Relaxed point defects in Cd2Zn2Te3Se (C2)

Each is one defect in a periodic cell, named by the atoms that it adds and removes. Nearby atoms may have rearranged, and its site needn't be the most stable one. Unless it was free, the lattice is the bulk crystal's, which may come from another functional.

One interstitial Se atom (Cd12Se7Te18Zn12, charge -2), relaxed in r2SCAN+rVV10:
49
Lattice="-4.0672 9.3346 -5.557 4.0672 9.3346 5.557 5.546 0 -11.124" pbc="T T T"
Te 2.82 7.785 -12.77
Te 2.818 13.805 -12.777
Cd 0.693 9.381 -11.845
Se 5.545 1.427 -11.123
Te 5.543 4.82 -11.123
Te 5.544 10.631 -11.123
Te 5.542 16.56 -11.124
Cd 3.383 6.38 -10.436
Cd 3.54 12.489 -10.417
Te 1.443 10.833 -9.575
Zn 6.025 2.84 -9.21
Zn 6.018 9.15 -9.043
Zn 6.152 15.278 -8.987
Se 4.081 7.84 -8.342
Se 4.101 14.073 -8.346
Se 3.98 1.669 -8.159
Zn 2.168 9.198 -7.665
Zn 2.167 15.419 -7.7
Zn 2.111 3.028 -7.583
Te 6.678 10.839 -7.26
Te 0.096 7.699 -7.067
Te 0.11 13.926 -7.087
Cd 4.884 6.223 -6.389
Cd 4.712 12.483 -6.33
Cd -2.01 9.338 -6.24
Te 2.772 4.559 -5.561
Te 2.772 10.62 -5.562
Te 2.772 16.844 -5.563
Cd 7.549 9.341 -4.884
Cd 0.832 12.482 -4.794
Cd 0.66 6.224 -4.735
Te 5.445 7.697 -4.056
Te 5.434 13.928 -4.039
Te -1.134 10.838 -3.865
Zn 3.428 3.024 -3.539
Zn 3.374 9.197 -3.458
Zn 3.378 15.421 -3.425
Se 1.558 1.665 -2.965
Se 1.462 7.839 -2.781
Se 1.444 14.073 -2.778
Zn -0.474 9.152 -2.081
Zn -0.608 15.278 -2.139
Zn -0.483 2.839 -1.911
Te 4.099 10.833 -1.548
Cd 2.16 6.375 -0.688
Cd 2.002 12.489 -0.707
Cd 4.848 9.38 0.719
Te 2.722 7.783 1.644
Te 2.726 13.806 1.653

One interstitial Se atom (Cd12Se7Te18Zn12), loosely relaxed in r2SCAN+rVV10:
49
Lattice="-4.0672 9.3346 -5.557 4.0672 9.3346 5.557 5.546 0 -11.124" pbc="T T T"
Te 2.962 7.581 -12.579
Te 2.838 13.942 -12.533
Cd 0.772 9.111 -11.712
Te 5.508 10.626 -11.088
Te 5.521 16.886 -11.091
Cd 3.522 12.434 -10.296
Se 4.462 4.089 -10.238
Cd 3.311 6.444 -10.061
Te 1.386 10.788 -9.573
Zn 6.145 15.408 -8.988
Zn 6.126 9.284 -8.914
Zn 5.866 2.886 -8.629
Se 4.219 14.067 -8.332
Se 4.147 8.01 -8.159
Se 4.013 1.391 -8.065
Zn 2.263 15.399 -7.765
Zn 2.119 2.896 -7.6
Zn 2.126 9.276 -7.578
Te 0.163 13.952 -7.182
Te 0.052 7.747 -7.06
Te 7.041 10.897 -7.074
Cd 4.764 6.249 -6.26
Cd -2.085 9.4 -6.287
Cd 4.878 12.522 -6.263
Te 2.743 4.424 -5.542
Te 2.729 10.807 -5.548
Te 2.755 16.696 -5.535
Cd 0.712 6.233 -4.808
Cd 7.58 9.39 -4.764
Cd 0.556 12.482 -4.807
Te 5.418 7.757 -4.007
Te -1.588 10.851 -3.929
Te 5.275 13.926 -3.868
Zn 3.359 2.92 -3.472
Zn 3.345 9.296 -3.511
Zn 3.203 15.387 -3.301
Se 1.47 1.418 -2.985
Se 1.331 8.025 -2.937
Se 1.24 14.058 -2.763
Zn -0.447 2.854 -2.453
Zn -0.655 9.237 -2.114
Zn -0.653 15.418 -2.075
Te 4.082 10.782 -1.498
Cd 2.181 6.587 -0.956
Cd 1.937 12.429 -0.805
Te 0.908 4.159 -0.64
Cd 4.773 9.141 0.643
Te 2.633 13.919 1.435
Te 2.564 7.678 1.571

One interstitial Se atom (Cd12Se7Te18Zn12, charge +2), relaxed in r2SCAN+rVV10:
49
Lattice="-4.0672 9.3346 -5.557 4.0672 9.3346 5.557 5.546 0 -11.124" pbc="T T T"
Te 2.849 7.693 -12.647
Te 2.936 13.716 -12.588
Cd 0.618 9.321 -12.226
Te 5.466 16.791 -11.154
Cd 3.53 6.27 -10.331
Cd 3.624 12.283 -10.267
Te 1.043 10.926 -9.852
Te 1.349 4.69 -9.526
Zn 6.101 2.989 -9.058
Zn 6.427 9.18 -9.043
Zn 6.083 15.413 -8.989
Se 1.348 8.546 -8.835
Se 4.084 1.699 -8.539
Se 4.149 14.03 -8.357
Se 4.675 7.631 -8.305
Zn 2.201 15.383 -7.75
Zn 2.142 2.958 -7.741
Zn 3.138 9.103 -7.319
Te 6.964 10.901 -7.171
Te -0.396 7.674 -7.127
Te 0.099 13.938 -7.142
Cd -2.419 9.55 -6.29
Cd 4.897 12.564 -6.28
Cd 4.996 6.063 -6.168
Te 2.759 4.448 -5.635
Te 2.785 16.816 -5.644
Te 2.859 10.737 -5.456
Cd 7.53 9.339 -4.939
Cd 0.585 12.374 -4.92
Cd 0.786 6.277 -4.836
Te 5.449 7.723 -4.012
Te -1.468 10.763 -4.019
Zn 3.137 15.257 -3.55
Zn 3.087 3.123 -3.39
Zn 3.383 9.186 -3.363
Se 1.245 1.683 -2.853
Se 1.388 7.873 -2.831
Se 1.29 13.886 -2.848
Zn -0.626 3.115 -2.173
Zn -0.606 9.128 -2.153
Zn -0.599 15.272 -2.131
Te 4.177 10.815 -1.502
Cd 2.033 6.262 -0.808
Cd 1.998 12.398 -0.764
Te 0.006 4.481 -0.028
Te 0.038 10.516 -0.002
Cd 4.877 9.291 0.71
Te 2.649 14.015 1.431
Te 2.829 7.596 1.509

One interstitial Se atom (Cd12Se7Te18Zn12, charge -1, atomic moments summing to 0.7 μB), loosely relaxed in r2SCAN+rVV10:
49
Lattice="-4.0672 9.3346 -5.557 4.0672 9.3346 5.557 5.546 0 -11.124" pbc="T T T"
Te 2.8 7.766 -12.75
Te 2.822 13.812 -12.762
Cd 0.688 9.372 -11.826
Se 5.545 1.402 -11.123
Te 5.544 4.809 -11.123
Te 5.544 16.55 -11.124
Cd 3.405 6.404 -10.397
Cd 3.529 12.478 -10.407
Te 1.431 10.827 -9.57
Zn 5.96 2.914 -9.177
Zn 6.119 9.185 -9.021
Zn 6.15 15.271 -8.975
Se 4.142 7.899 -8.337
Se 4.116 14.048 -8.333
Se 3.985 1.671 -8.15
Zn 2.184 9.204 -7.667
Zn 2.174 15.399 -7.686
Zn 2.102 3.036 -7.579
Te 0.131 7.666 -7.086
Te 6.803 10.815 -7.118
Te 0.085 13.942 -7.098
Cd 4.872 6.231 -6.404
Cd -2.035 9.25 -6.394
Cd 4.751 12.49 -6.298
Te 2.772 4.56 -5.562
Te 2.771 10.645 -5.562
Te 2.771 16.837 -5.562
Cd 0.792 12.49 -4.826
Cd 0.671 6.231 -4.72
Cd 7.578 9.251 -4.73
Te 5.411 7.665 -4.038
Te -1.26 10.815 -4.006
Te 5.458 13.943 -4.027
Zn 3.44 3.035 -3.545
Zn 3.359 9.205 -3.458
Zn 3.369 15.399 -3.438
Se 1.557 1.671 -2.973
Se 1.402 7.899 -2.786
Se 1.427 14.048 -2.79
Zn -0.576 9.186 -2.103
Zn -0.607 15.272 -2.148
Zn -0.418 2.914 -1.945
Te 4.11 10.828 -1.553
Cd 2.137 6.402 -0.727
Cd 2.014 12.479 -0.716
Te -0.001 10.639 0
Cd 4.853 9.372 0.702
Te 2.742 7.764 1.626
Te 2.721 13.812 1.639

One interstitial Se atom (Cd12Se7Te18Zn12, charge +1, atomic moments summing to 0.6 μB), loosely relaxed in r2SCAN+rVV10:
49
Lattice="-4.0672 9.3346 -5.557 4.0672 9.3346 5.557 5.546 0 -11.124" pbc="T T T"
Te 2.956 7.618 -12.603
Te 2.841 13.937 -12.538
Cd 0.758 9.141 -11.722
Te 5.522 10.632 -11.093
Te 5.531 16.855 -11.08
Cd 3.514 12.419 -10.3
Se 4.511 4.152 -10.165
Cd 3.282 6.522 -10.079
Te 1.37 10.796 -9.567
Zn 6.129 15.391 -8.964
Zn 6.108 9.27 -8.921
Zn 5.962 2.81 -8.597
Se 4.181 14.067 -8.338
Se 4.035 1.41 -8.105
Se 4.138 8.017 -8.145
Zn 2.224 15.388 -7.742
Zn 2.139 2.911 -7.617
Zn 2.116 9.285 -7.579
Te 0.064 7.738 -7.057
Te 6.998 10.853 -7.034
Cd 4.764 6.246 -6.259
Cd -2.093 9.353 -6.301
Cd 4.842 12.523 -6.289
Te 2.745 4.421 -5.551
Te 2.729 10.803 -5.545
Te 2.757 16.704 -5.542
Cd 0.73 6.23 -4.812
Cd 0.623 12.512 -4.779
Cd 7.58 9.324 -4.743
Te 5.392 7.736 -3.989
Te -1.552 10.88 -4.001
Te 5.318 13.928 -3.912
Zn 3.347 2.928 -3.483
Zn 3.339 9.306 -3.497
Zn 3.236 15.408 -3.313
Se 1.48 1.397 -2.98
Se 1.325 8.025 -2.934
Se 1.288 14.071 -2.736
Zn -0.522 2.67 -2.517
Zn -0.647 9.264 -2.125
Zn -0.636 15.399 -2.067
Te 4.159 4.609 -1.59
Te 4.11 10.793 -1.501
Cd 2.242 6.657 -0.932
Cd 1.969 12.428 -0.778
Te 0.736 4.266 -0.746
Cd 4.77 9.137 0.633
Te 2.658 13.917 1.497
Te 2.57 7.679 1.6

Te in place of one Cd atom (Cd11Se6Te19Zn12, charge -2), loosely relaxed in r2SCAN+rVV10:
48
Lattice="-4.0672 9.3346 -5.557 4.0672 9.3346 5.557 5.546 0 -11.124" pbc="T T T"
Te 2.745 7.755 -12.486
Te 2.992 13.921 -12.535
Te 5.47 10.59 -11.062
Cd 3.529 6.137 -10.389
Cd 3.383 12.337 -10.196
Te 1.333 10.574 -9.684
Se 4.279 2.506 -9.22
Zn 6.538 3.208 -9.117
Zn 6.121 9.172 -8.943
Zn 6.204 15.456 -8.832
Se 4.168 7.79 -8.331
Se 4.194 14.068 -8.318
Zn 2.224 9.215 -7.696
Zn 2.166 2.717 -7.569
Zn 2.227 15.406 -7.61
Te 3.838 0.615 -7.413
Te 0.179 13.847 -7.067
Te 0.156 7.669 -7.032
Te 6.999 10.722 -7.021
Cd 4.748 6.087 -6.387
Cd -1.976 9.353 -6.285
Cd 4.934 12.497 -6.292
Te 2.888 10.653 -5.577
Te 2.764 4.283 -5.516
Te 2.87 16.865 -5.535
Cd 0.741 6.115 -4.772
Cd 0.864 12.429 -4.753
Cd 7.553 9.203 -4.618
Te 5.32 7.532 -4.059
Te -1.247 10.763 -3.97
Te 5.414 13.881 -3.909
Zn 3.361 9.176 -3.456
Zn 3.49 2.819 -3.4
Zn 3.371 15.414 -3.416
Se 1.421 1.578 -2.773
Se 1.367 7.869 -2.846
Se 1.386 14.098 -2.738
Zn -0.531 2.908 -2.071
Zn -0.66 9.025 -2.013
Zn -0.537 15.46 -2.032
Te 3.97 10.766 -1.473
Cd 2.239 6.361 -0.878
Cd 1.881 12.44 -0.717
Te 0.218 4.596 -0.163
Te 0.079 16.88 0.093
Cd 4.856 9.257 0.753
Te 2.675 7.676 1.573
Te 2.64 13.853 1.584

Te in place of one Cd atom (Cd11Se6Te19Zn12, charge -1, atomic moments summing to 0.6 μB), loosely relaxed in r2SCAN+rVV10:
48
Lattice="-4.0672 9.3346 -5.557 4.0672 9.3346 5.557 5.546 0 -11.124" pbc="T T T"
Te 0.1 9.507 -12.924
Te 2.814 7.72 -12.594
Te 2.946 13.924 -12.545
Te 5.555 10.625 -11.083
Cd 3.535 6.277 -10.328
Cd 3.417 12.327 -10.233
Te 1.347 10.587 -9.685
Zn 6.302 3.214 -9.059
Se 4.055 2.284 -8.99
Zn 6.177 9.182 -8.962
Zn 6.192 15.394 -8.932
Se 4.193 7.863 -8.298
Se 4.185 14.058 -8.337
Zn 2.152 3.134 -7.702
Zn 2.216 9.25 -7.675
Zn 2.185 15.339 -7.619
Te 0.112 13.838 -7.075
Te 0.163 7.688 -7.01
Te 7.016 10.706 -7.007
Cd 4.764 6.145 -6.364
Cd -1.985 9.348 -6.288
Cd 4.904 12.441 -6.335
Te 2.782 4.352 -5.488
Te 2.833 10.669 -5.537
Te 2.809 16.777 -5.514
Cd 0.778 12.428 -4.757
Cd 0.761 6.181 -4.728
Cd 7.572 9.072 -4.671
Te 5.378 14.028 -4.059
Te 5.311 7.546 -4.016
Te -1.4 10.828 -3.98
Zn 3.484 2.803 -3.406
Zn 3.375 9.208 -3.424
Zn 3.316 15.425 -3.333
Se 1.418 1.597 -2.754
Se 1.37 7.923 -2.794
Se 1.401 14.023 -2.717
Zn -0.55 2.913 -2.059
Zn -0.642 9.164 -2.062
Zn -0.542 15.394 -2.102
Te 4.265 10.796 -1.522
Cd 2.148 6.317 -0.846
Cd 2.077 12.373 -0.725
Te 0.089 4.582 -0.095
Te 0.1 16.809 0.01
Cd 4.898 9.287 0.778
Te 2.71 7.68 1.542
Te 2.69 13.853 1.577

Te in place of one Cd atom (Cd23Se12Te37Zn24, charge +2), relaxed in r2SCAN+rVV10:
96
Lattice="-1.2942 9.3346 -11.119 13.6804 -6.2231 -0.01 -8.1344 -6.2231 -11.1139" pbc="T T T"
Se 2.849 -1.311 -19.658
Se -4.001 1.634 -19.448
Zn 0.859 -0.087 -18.837
Zn -5.89 3.053 -18.809
Te -1.164 -1.644 -18.239
Te -7.966 1.366 -18.18
Te 3.485 -3.151 -17.458
Cd -3.281 0.013 -17.448
Te -5.329 -1.789 -16.687
Te 1.469 1.339 -16.714
Te -5.334 4.433 -16.66
Te 1.402 -5.026 -16.574
Cd 6.345 0.035 -15.967
Cd -0.622 -3.035 -15.889
Cd -0.563 3.135 -15.902
Cd -7.351 -0.089 -15.76
Te 4.137 -7.907 -15.162
Te -2.694 -4.752 -15.163
Te 4.143 -1.631 -15.06
Te -2.691 1.479 -15.147
Zn 1.932 -0.086 -14.574
Zn -4.77 -3.252 -14.548
Zn -4.748 2.974 -14.537
Zn 2.104 -6.478 -14.394
Se 0.068 -7.712 -13.895
Se -6.734 -4.586 -13.91
Se 6.968 -4.581 -13.887
Se 0.068 -1.474 -13.871
Se 6.921 1.619 -13.915
Se 0.106 4.753 -13.898
Zn 4.975 -9.52 -13.261
Zn 4.97 2.968 -13.272
Zn -1.865 6.074 -13.274
Zn -1.881 -6.351 -13.242
Zn -1.9 -0.122 -13.234
Zn 5.009 -3.349 -13.146
Te -3.95 -1.645 -12.651
Te 2.898 1.444 -12.678
Te 2.877 -4.753 -12.606
Te -3.934 4.585 -12.649
Cd 0.737 -9.353 -11.889
Cd -6.069 -6.216 -11.914
Cd 7.622 -6.225 -11.876
Cd 0.732 -3.105 -11.855
Cd 7.618 0.004 -11.906
Cd 0.745 3.11 -11.907
Te 5.537 -7.985 -11.185
Te -1.294 7.559 -11.154
Te -1.303 -4.904 -11.12
Te 5.551 -1.767 -11.127
Te -1.281 1.315 -11.116
Te 5.533 4.412 -11.135
Cd -3.335 3.086 -10.369
Cd 10.333 3.114 -10.432
Cd 3.523 6.24 -10.371
Cd 3.512 -6.228 -10.303
Cd -3.32 -3.096 -10.343
Cd 3.487 0.005 -10.339
Te 1.322 -7.833 -9.616
Te -5.47 -4.746 -9.608
Te 8.204 -4.743 -9.589
Te 1.361 -1.633 -9.578
Te 8.214 1.491 -9.601
Te 1.367 4.613 -9.592
Zn 6.202 -9.388 -9.08
Zn -0.787 6.024 -9.101
Zn -0.747 -6.338 -8.978
Zn 6.138 -3.248 -8.999
Zn -0.71 -0.137 -8.986
Zn 6.113 2.957 -9.018
Se 10.986 -1.501 -8.354
Se 4.145 1.652 -8.352
Se 4.168 -4.564 -8.342
Se -2.679 -1.465 -8.343
Zn 9.027 -0.177 -7.764
Zn 9.051 -6.361 -7.702
Zn 2.198 -3.249 -7.689
Zn 2.185 2.982 -7.692
Te 6.951 -7.839 -7.117
Te 0.118 -4.747 -7.093
Te 6.952 -1.622 -7.088
Te 0.127 1.472 -7.093
Cd 11.656 -3.15 -6.359
Cd 4.785 0.005 -6.352
Cd 4.82 -6.194 -6.34
Cd -2.004 -3.091 -6.345
Te 9.61 -4.914 -5.58
Te 2.774 -1.801 -5.563
Cd 7.581 -3.126 -4.802
Cd 0.737 -0.006 -4.791
Te 5.434 -4.747 -4.036
Te -1.409 -1.637 -4.036
Zn 10.184 -6.386 -3.471
Zn 3.36 -3.253 -3.441
Te 11.001 -4.75 -1.585
Te 4.191 -1.638 -1.549

Te in place of one Cd atom (Cd23Se12Te37Zn24), relaxed in r2SCAN+rVV10:
96
Lattice="-1.2942 9.3346 -11.119 13.6804 -6.2231 -0.01 -8.1344 -6.2231 -11.1139" pbc="T T T"
Se -3.964 1.66 -19.484
Se 2.917 -1.434 -19.411
Zn 0.983 -0.135 -18.909
Zn -5.905 3.055 -18.889
Te -1.152 -1.595 -18.267
Te -7.781 1.29 -18.307
Cd -3.311 0.009 -17.48
Te 3.753 -3.772 -16.715
Te -5.316 -1.829 -16.678
Te 1.445 1.331 -16.727
Te -5.358 4.436 -16.712
Te 1.179 -5.117 -16.572
Cd 6.318 0.062 -16.005
Cd -0.644 -3.008 -15.915
Cd -7.345 -0.044 -15.856
Cd -0.57 3.136 -15.925
Te 4.125 -7.857 -15.172
Te -2.711 1.488 -15.175
Te -2.697 -4.765 -15.129
Te 4.185 -1.484 -14.973
Zn -4.783 -3.288 -14.551
Zn 1.972 -0.059 -14.571
Zn -4.79 2.97 -14.578
Zn 1.996 -6.483 -14.459
Se -6.762 -4.591 -13.901
Se 6.922 -4.552 -13.914
Se 0.071 -1.447 -13.888
Se 6.926 1.641 -13.927
Se 0.067 4.772 -13.916
Se 0.04 -7.783 -13.799
Zn 4.947 -9.482 -13.282
Zn -1.906 -0.114 -13.251
Zn 4.966 2.968 -13.267
Zn -1.9 6.107 -13.259
Zn -1.894 -6.378 -13.211
Zn 4.981 -3.232 -13.165
Te 2.877 -4.744 -12.683
Te -3.965 -1.634 -12.67
Te 2.871 1.49 -12.65
Te -3.968 4.592 -12.678
Cd -6.105 -6.228 -11.889
Cd 7.6 -6.195 -11.924
Cd 0.746 -3.111 -11.893
Cd 7.6 0.028 -11.904
Cd 0.72 3.13 -11.927
Cd 0.761 -9.413 -11.824
Te 5.534 -7.977 -11.195
Te -1.31 -4.886 -11.121
Te 5.574 -1.774 -11.061
Te -1.303 1.33 -11.128
Te 5.518 4.397 -11.116
Te -1.35 7.576 -11.143
Cd 3.498 -6.209 -10.381
Cd -3.351 -3.084 -10.362
Cd 3.507 0.012 -10.355
Cd -3.348 3.125 -10.372
Cd 3.507 6.227 -10.356
Cd 10.388 3.25 -10.277
Te 1.362 -7.831 -9.612
Te -5.515 -4.694 -9.628
Te 8.201 -4.736 -9.608
Te 1.364 -1.628 -9.602
Te 8.24 1.525 -9.624
Te 1.368 4.569 -9.619
Zn 6.031 -9.443 -9.068
Zn -0.748 6.049 -9.104
Zn -0.701 -6.348 -9.011
Zn 6.112 -3.272 -8.959
Zn -0.714 -0.141 -9.008
Zn 6.132 2.959 -8.992
Se 4.137 -4.599 -8.351
Se -2.687 -1.456 -8.356
Se 10.992 -1.474 -8.365
Se 4.161 1.637 -8.34
Zn 9.006 -0.164 -7.789
Zn 9.035 -6.346 -7.708
Zn 2.194 -3.245 -7.7
Zn 2.201 2.975 -7.695
Te 6.941 -7.836 -7.174
Te 0.108 -4.734 -7.109
Te 6.951 -1.656 -7.081
Te 0.117 1.476 -7.11
Cd -2.031 -3.1 -6.359
Cd 11.66 -3.118 -6.356
Cd 4.807 -6.232 -6.341
Cd 4.817 0.005 -6.332
Te 9.611 -4.902 -5.578
Te 2.767 -1.793 -5.573
Cd 7.58 -3.114 -4.764
Cd 0.733 0.009 -4.8
Te -1.418 -1.63 -4.058
Te 5.422 -4.755 -4.042
Zn 10.19 -6.369 -3.457
Zn 3.345 -3.264 -3.455
Te 11.028 -4.772 -1.551
Te 4.155 -1.653 -1.537

Te in place of one Cd atom (Cd23Se12Te37Zn24, charge +1, atomic moments summing to 0.6 μB), relaxed in r2SCAN+rVV10:
96
Lattice="-1.2942 9.3346 -11.119 13.6804 -6.2231 -0.01 -8.1344 -6.2231 -11.1139" pbc="T T T"
Se 2.847 -1.226 -19.672
Se -4 1.636 -19.435
Zn 0.867 -0.048 -18.787
Zn -5.907 3.05 -18.792
Te -1.142 -1.638 -18.199
Te -7.906 1.311 -18.191
Te 3.336 -3.45 -17.939
Cd -3.291 0.005 -17.433
Te -5.344 -1.789 -16.673
Te 1.484 1.344 -16.659
Te -5.367 4.447 -16.654
Te 1.369 -5.089 -16.55
Cd -0.577 -3.065 -15.868
Cd 6.234 -0.02 -15.908
Cd -0.559 3.134 -15.886
Cd -7.36 -0.057 -15.727
Te 4.101 -1.7 -15.191
Te 4.127 -7.888 -15.138
Te -2.689 -4.75 -15.138
Te -2.696 1.485 -15.138
Zn 2.052 -0.166 -14.575
Zn -4.766 -3.25 -14.534
Zn -4.757 2.987 -14.54
Zn 2.077 -6.468 -14.365
Se 0.058 -7.729 -13.853
Se -6.73 -4.588 -13.884
Se 6.943 -4.536 -13.875
Se 0.093 -1.466 -13.87
Se 6.919 1.618 -13.905
Se 0.096 4.763 -13.883
Zn 4.984 -9.501 -13.238
Zn -1.89 -6.36 -13.213
Zn 4.952 -3.242 -13.237
Zn -1.879 -0.131 -13.236
Zn 4.967 2.954 -13.242
Zn -1.871 6.089 -13.243
Te 2.902 1.433 -12.665
Te 2.889 -4.743 -12.599
Te -3.947 -1.636 -12.638
Te -3.948 4.598 -12.635
Cd 0.738 -9.371 -11.851
Cd -6.085 -6.222 -11.88
Cd 7.627 -6.187 -11.89
Cd 0.743 -3.101 -11.859
Cd 7.597 0.016 -11.882
Cd 0.754 3.082 -11.928
Te 5.554 -7.954 -11.177
Te -1.305 -4.894 -11.105
Te 5.549 -1.782 -11.121
Te -1.288 1.317 -11.111
Te 5.536 4.399 -11.101
Te -1.303 7.556 -11.105
Cd -3.335 3.101 -10.357
Cd 10.325 3.142 -10.395
Cd 3.505 -6.219 -10.297
Cd -3.318 -3.092 -10.328
Cd 3.512 0.01 -10.322
Cd 3.521 6.226 -10.345
Te 1.319 -7.828 -9.593
Te -5.481 -4.736 -9.585
Te 8.204 -4.738 -9.581
Te 1.367 -1.627 -9.571
Te 8.225 1.48 -9.561
Te 1.383 4.558 -9.616
Zn 6.218 -9.336 -9.062
Zn -0.73 6.003 -9.072
Zn -0.747 -6.336 -8.971
Zn 6.113 -3.264 -9.002
Zn -0.705 -0.136 -8.98
Zn 6.14 2.967 -8.976
Se 4.148 -4.575 -8.317
Se -2.674 -1.463 -8.327
Se 10.998 -1.488 -8.339
Se 4.169 1.646 -8.32
Zn 9.051 -6.354 -7.69
Zn 2.178 -3.246 -7.671
Zn 9.003 -0.208 -7.708
Zn 2.2 2.967 -7.683
Te 6.968 -7.833 -7.075
Te 0.104 -4.746 -7.071
Te 6.926 -1.667 -7.085
Te 0.129 1.473 -7.079
Cd 4.823 -6.2 -6.318
Cd -2.022 -3.095 -6.323
Cd 11.659 -3.133 -6.34
Cd 4.803 -0.001 -6.32
Te 9.608 -4.902 -5.564
Te 2.767 -1.795 -5.545
Cd 7.569 -3.126 -4.774
Cd 0.736 0.002 -4.77
Te 5.426 -4.75 -4.005
Te -1.412 -1.633 -4.019
Zn 10.173 -6.386 -3.459
Zn 3.357 -3.247 -3.423
Te 11.008 -4.747 -1.579
Te 4.18 -1.639 -1.517

One Zn vacancy (Cd12Se6Te18Zn11), relaxed in r2SCAN+rVV10:
47
Lattice="-4.0672 9.3346 -5.557 4.0672 9.3346 5.557 5.546 0 -11.124" pbc="T T T"
Te 2.88 13.65 -12.874
Te 2.875 7.684 -12.676
Cd 0.68 9.364 -12.011
Te 5.489 16.854 -11.164
Cd 3.628 6.148 -10.448
Cd 3.519 12.483 -10.438
Te 1.388 10.777 -9.658
Zn 6.133 9.145 -8.997
Zn 6.13 15.425 -9.042
Se 4.22 1.666 -8.415
Se 4.16 7.782 -8.368
Se 4.141 14.079 -8.391
Zn 2.205 2.847 -7.769
Zn 2.191 9.175 -7.739
Zn 2.153 15.406 -7.73
Te 0.073 7.73 -7.08
Te 6.933 10.795 -7.111
Cd 4.877 6.05 -6.452
Cd 4.808 12.483 -6.358
Cd -2.099 9.402 -6.241
Te 2.769 4.336 -5.621
Te 2.755 10.647 -5.608
Te 2.764 16.848 -5.6
Cd 0.753 6.186 -4.839
Cd 0.721 12.473 -4.812
Cd 7.532 9.368 -4.738
Te 5.4 7.61 -4.154
Te -1.487 10.981 -3.976
Te 5.466 13.93 -4.041
Zn 3.356 2.916 -3.45
Zn 3.338 9.161 -3.504
Zn 3.356 15.436 -3.45
Se 1.336 7.872 -2.855
Se 1.363 1.61 -2.794
Se 1.4 14.081 -2.794
Zn -0.642 9.258 -2.191
Zn -0.572 3.035 -2.088
Zn -0.691 15.304 -2.114
Te 4.117 4.589 -1.563
Te 4.156 10.735 -1.57
Cd 1.857 6.194 -0.834
Cd 2.018 12.404 -0.818
Te 0 10.603 -0.003
Te 0.079 4.267 0.093
Cd 4.779 9.293 0.77
Te 2.643 7.627 1.493
Te 2.659 13.881 1.479

One Zn vacancy (Cd12Se6Te18Zn11, charge +2), relaxed in r2SCAN+rVV10:
47
Lattice="-4.0672 9.3346 -5.557 4.0672 9.3346 5.557 5.546 0 -11.124" pbc="T T T"
Te 3.045 13.925 -12.733
Te 2.889 7.628 -12.613
Cd 0.656 9.344 -11.976
Te 5.528 16.936 -11.002
Cd 3.499 12.346 -10.347
Cd 3.408 6.257 -10.2
Te 1.365 10.738 -9.635
Zn 6.192 15.336 -8.992
Zn 6.197 9.194 -8.948
Se 4.166 14.066 -8.431
Se 4.236 1.688 -8.325
Se 4.184 7.917 -8.307
Zn 2.24 15.446 -7.764
Zn 2.221 2.783 -7.71
Zn 2.209 9.271 -7.646
Te 0.173 13.926 -7.193
Te 0.215 7.639 -7.1
Te 6.909 10.812 -7.028
Cd -2.123 9.015 -6.736
Cd 4.687 6.159 -6.401
Cd 4.69 12.441 -6.37
Te 2.759 4.327 -5.617
Te 2.805 16.803 -5.582
Te 2.557 10.758 -5.5
Cd 0.754 6.116 -4.813
Cd 7.518 9.442 -4.654
Cd 0.597 12.723 -4.734
Te 5.423 7.654 -4.147
Te 5.475 13.794 -4.041
Te -2.278 12.302 -3.885
Zn 3.412 2.943 -3.486
Zn 3.383 9.223 -3.536
Zn 3.478 15.368 -3.48
Se 1.416 7.854 -2.899
Se 1.421 1.625 -2.809
Se 1.482 14.138 -2.695
Zn -0.581 2.838 -2.101
Zn -0.423 15.524 -2.066
Zn -0.406 8.802 -1.711
Te 4.169 10.727 -1.562
Cd 2.215 6.331 -0.88
Cd 2.121 12.419 -0.768
Te 0.145 4.472 -0.034
Te 0.056 10.642 0.008
Cd 4.85 9.293 0.714
Te 2.701 7.684 1.542
Te 2.708 13.846 1.582

One Zn vacancy (Cd12Se6Te18Zn11, charge +4), loosely relaxed in r2SCAN+rVV10:
47
Lattice="-4.0672 9.3346 -5.557 4.0672 9.3346 5.557 5.546 0 -11.124" pbc="T T T"
Te 2.925 7.659 -12.729
Te 2.968 13.953 -12.56
Cd 0.795 9.198 -11.758
Te 5.478 16.747 -11.124
Cd 3.121 6.629 -10.203
Cd 3.532 12.322 -10.24
Te 1.334 10.799 -9.567
Te 6.039 3.083 -9.142
Zn 6.1 9.254 -8.951
Zn 6.076 15.304 -8.986
Se 4.093 14.078 -8.357
Se 4.119 1.538 -8.266
Se 4.159 7.947 -8.248
Zn 2.14 15.39 -7.683
Zn 2.139 3.052 -7.637
Zn 2.146 9.243 -7.628
Te 0.095 7.709 -7.09
Te 6.922 10.861 -7.035
Cd -2.139 9.198 -6.391
Cd 4.733 12.503 -6.357
Cd 4.745 6.271 -6.292
Te 2.797 4.431 -5.554
Te 2.717 10.716 -5.551
Te 2.758 16.811 -5.568
Cd 7.55 9.243 -4.876
Cd 0.775 6.229 -4.839
Cd 0.8 12.601 -4.812
Te 5.495 13.902 -4.06
Te -1.373 4.637 -4.019
Te 5.412 7.71 -4.002
Te -1.364 10.768 -4.045
Zn 3.33 2.955 -3.473
Zn 3.368 9.278 -3.479
Zn 3.408 15.411 -3.443
Se 1.344 7.989 -2.917
Se 1.416 1.582 -2.772
Se 1.471 14.064 -2.763
Zn -0.421 15.444 -2.268
Zn -0.554 9.186 -1.964
Te 4.079 4.578 -1.554
Te 4.24 10.786 -1.528
Cd 2.408 6.663 -0.978
Cd 2.13 12.459 -0.759
Te 0.07 10.691 0.03
Cd 4.829 9.281 0.769
Te 2.589 7.702 1.544
Zn 3.366 11.96 2.929
